Relaxed structures: PbO2

In PbO2, one Pb atom in 16 was replaced by Al, Sn or Bi. All runs used one cell of 48 atoms, in which the atoms and the lattice relaxed.

Al substituting for Pb in PbO2 (Pa-3), 1 in 16, spin-polarized, relaxed in r2SCAN (our DFT code):
{"group": "R-3", "cell": {"a": 15.091, "c": 9.155}, "sites": [["Al", "3a", 0, 0, 0], ["O", "6c", 0, 0, 0.3758], ["O", "18f", 0.0058, 0.5042, 0.6622], ["O", "18f", 0.0202, 0.292, 0.2248], ["O", "18f", 0.0212, 0.9005, 0.891], ["O", "18f", 0.0263, 0.8073, 0.2277], ["O", "18f", 0.0528, 0.2026, 0.458], ["Pb", "9e", 0, 0.5, 0], ["Pb", "18f", 0.0013, 0.2431, 0.9972], ["Pb", "18f", 0.0762, 0.9064, 0.6727]]}

Al substituting for Pb in PbO2 (Pa-3), 1 in 16, spin-polarized, relaxed in PBEsol (our DFT code):
{"group": "R-3", "cell": {"a": 15.1, "c": 9.184}, "sites": [["Al", "3a", 0, 0, 0], ["O", "6c", 0, 0, 0.3762], ["O", "18f", 0.006, 0.5046, 0.6634], ["O", "18f", 0.0182, 0.2885, 0.2261], ["O", "18f", 0.0214, 0.9009, 0.8924], ["O", "18f", 0.0257, 0.8074, 0.229], ["O", "18f", 0.0525, 0.2042, 0.4605], ["Pb", "9e", 0, 0.5, 0], ["Pb", "18f", 0.0015, 0.2428, 0.996], ["Pb", "18f", 0.0744, 0.9046, 0.6733]]}

Al substituting for Pb in PbO2 (Pa-3), 1 in 16, spin-polarized, relaxed in r2SCAN+rVV10 (our DFT code):
{"group": "R-3", "cell": {"a": 15.037, "c": 9.131}, "sites": [["Al", "3a", 0, 0, 0], ["O", "6c", 0, 0, 0.3771], ["O", "18f", 0.0058, 0.5042, 0.6619], ["O", "18f", 0.02, 0.2919, 0.2249], ["O", "18f", 0.0207, 0.9003, 0.8911], ["O", "18f", 0.0263, 0.8077, 0.2281], ["O", "18f", 0.0524, 0.2032, 0.459], ["Pb", "9e", 0, 0.5, 0], ["Pb", "18f", 0.0012, 0.2431, 0.9969], ["Pb", "18f", 0.0757, 0.9059, 0.6729]]}

Sn substituting for Pb in PbO2 (Pa-3), 1 in 16, relaxed in r2SCAN (our DFT code):
{"group": "R-3", "cell": {"a": 15.108, "c": 9.291}, "sites": [["O", "6c", 0, 0, 0.3435], ["O", "18f", 0.0014, 0.5011, 0.6623], ["O", "18f", 0.0238, 0.8926, 0.8902], ["O", "18f", 0.0261, 0.3023, 0.2218], ["O", "18f", 0.028, 0.8073, 0.2228], ["O", "18f", 0.0536, 0.1977, 0.4492], ["Pb", "9e", 0, 0.5, 0], ["Pb", "18f", 0.0003, 0.2482, 0.9992], ["Pb", "18f", 0.081, 0.9145, 0.6686], ["Sn", "3a", 0, 0, 0]]}

Sn substituting for Pb in PbO2 (Pa-3), 1 in 16, relaxed in PBEsol (our DFT code):
{"group": "R-3", "cell": {"a": 15.133, "c": 9.307}, "sites": [["O", "6c", 0, 0, 0.3436], ["O", "18f", 0.0017, 0.5012, 0.6631], ["O", "18f", 0.024, 0.8927, 0.8907], ["O", "18f", 0.0248, 0.2999, 0.2227], ["O", "18f", 0.0275, 0.8068, 0.2238], ["O", "18f", 0.0532, 0.1986, 0.4507], ["Pb", "9e", 0, 0.5, 0], ["Pb", "18f", 0.0002, 0.2482, 0.9985], ["Pb", "18f", 0.08, 0.9133, 0.669], ["Sn", "3a", 0, 0, 0]]}

Sn substituting for Pb in PbO2 (Pa-3), 1 in 16, relaxed in GAM (VASP):
{"group": "R-3", "cell": {"a": 15.448, "c": 9.5}, "sites": [["O", "6c", 0, 0, 0.344], ["O", "18f", 0.0014, 0.5012, 0.662], ["O", "18f", 0.0238, 0.8931, 0.8904], ["O", "18f", 0.0263, 0.3027, 0.2217], ["O", "18f", 0.0282, 0.8074, 0.2224], ["O", "18f", 0.0537, 0.1975, 0.4485], ["Pb", "9e", 0, 0.5, 0], ["Pb", "18f", 0.0005, 0.2482, 0.9995], ["Pb", "18f", 0.0815, 0.9151, 0.6684], ["Sn", "3a", 0, 0, 0]]}

Sn substituting for Pb in PbO2 (Pa-3), 1 in 16, relaxed in r2SCAN+rVV10 (our DFT code):
{"group": "R-3", "cell": {"a": 15.059, "c": 9.261}, "sites": [["O", "6c", 0, 0, 0.344], ["O", "18f", 0.0014, 0.5011, 0.6616], ["O", "18f", 0.0234, 0.8923, 0.8901], ["O", "18f", 0.0261, 0.3023, 0.2217], ["O", "18f", 0.0282, 0.8077, 0.2228], ["O", "18f", 0.0532, 0.1982, 0.4499], ["Pb", "9e", 0, 0.5, 0], ["Pb", "18f", 0.0003, 0.2482, 0.999], ["Pb", "18f", 0.0807, 0.9141, 0.6687], ["Sn", "3a", 0, 0, 0]]}

Bi substituting for Pb in PbO2 (Pa-3), 1 in 16, relaxed in r2SCAN (our DFT code):
{"group": "R-3", "cell": {"a": 15.166, "c": 9.349}, "sites": [["Bi", "3a", 0, 0, 0], ["O", "6c", 0, 0, 0.3372], ["O", "18f", 0.0011, 0.5009, 0.6632], ["O", "18f", 0.0239, 0.8901, 0.889], ["O", "18f", 0.0274, 0.8057, 0.2225], ["O", "18f", 0.0275, 0.3035, 0.2206], ["O", "18f", 0.0541, 0.1961, 0.446], ["Pb", "9e", 0, 0.5, 0], ["Pb", "18f", 0.0001, 0.2509, 0.9985], ["Pb", "18f", 0.0832, 0.9164, 0.6658]]}

Bi substituting for Pb in PbO2 (Pa-3), 1 in 16, relaxed in PBEsol (our DFT code):
{"group": "R-3", "cell": {"a": 15.187, "c": 9.36}, "sites": [["Bi", "3a", 0, 0, 0], ["O", "6c", 0, 0, 0.3357], ["O", "18f", 0.0013, 0.5006, 0.6647], ["O", "18f", 0.024, 0.8898, 0.8891], ["O", "18f", 0.0264, 0.804, 0.2236], ["O", "18f", 0.0266, 0.3015, 0.2217], ["O", "18f", 0.0544, 0.1961, 0.4464], ["Pb", "9e", 0, 0.5, 0], ["Pb", "18f", 0.0004, 0.7491, 0.0016], ["Pb", "18f", 0.0827, 0.9158, 0.6661]]}

Bi substituting for Pb in PbO2 (Pa-3), 1 in 16, relaxed in GAM (VASP):
{"group": "R-3", "cell": {"a": 15.495, "c": 9.555}, "sites": [["Bi", "3a", 0, 0, 0], ["O", "6c", 0, 0, 0.3372], ["O", "18f", 0.0011, 0.5011, 0.6638], ["O", "18f", 0.0244, 0.8906, 0.8892], ["O", "18f", 0.0272, 0.3029, 0.2209], ["O", "18f", 0.0273, 0.8054, 0.2229], ["O", "18f", 0.0543, 0.1959, 0.4458], ["Pb", "9e", 0, 0.5, 0], ["Pb", "18f", 0.0004, 0.2509, 0.9983], ["Pb", "18f", 0.0833, 0.9166, 0.6656]]}

Bi substituting for Pb in PbO2 (Pa-3), 1 in 16, relaxed in r2SCAN+rVV10 (our DFT code):
{"group": "R-3", "cell": {"a": 15.117, "c": 9.317}, "sites": [["Bi", "3a", 0, 0, 0], ["O", "6c", 0, 0, 0.3379], ["O", "18f", 0.0011, 0.5008, 0.6625], ["O", "18f", 0.0235, 0.8897, 0.8888], ["O", "18f", 0.0275, 0.8061, 0.2224], ["O", "18f", 0.0276, 0.3036, 0.2205], ["O", "18f", 0.0538, 0.1965, 0.4465], ["Pb", "9e", 0, 0.5, 0], ["Pb", "18f", 0, 0.7491, 0.0016], ["Pb", "18f", 0.083, 0.9162, 0.6659]]}
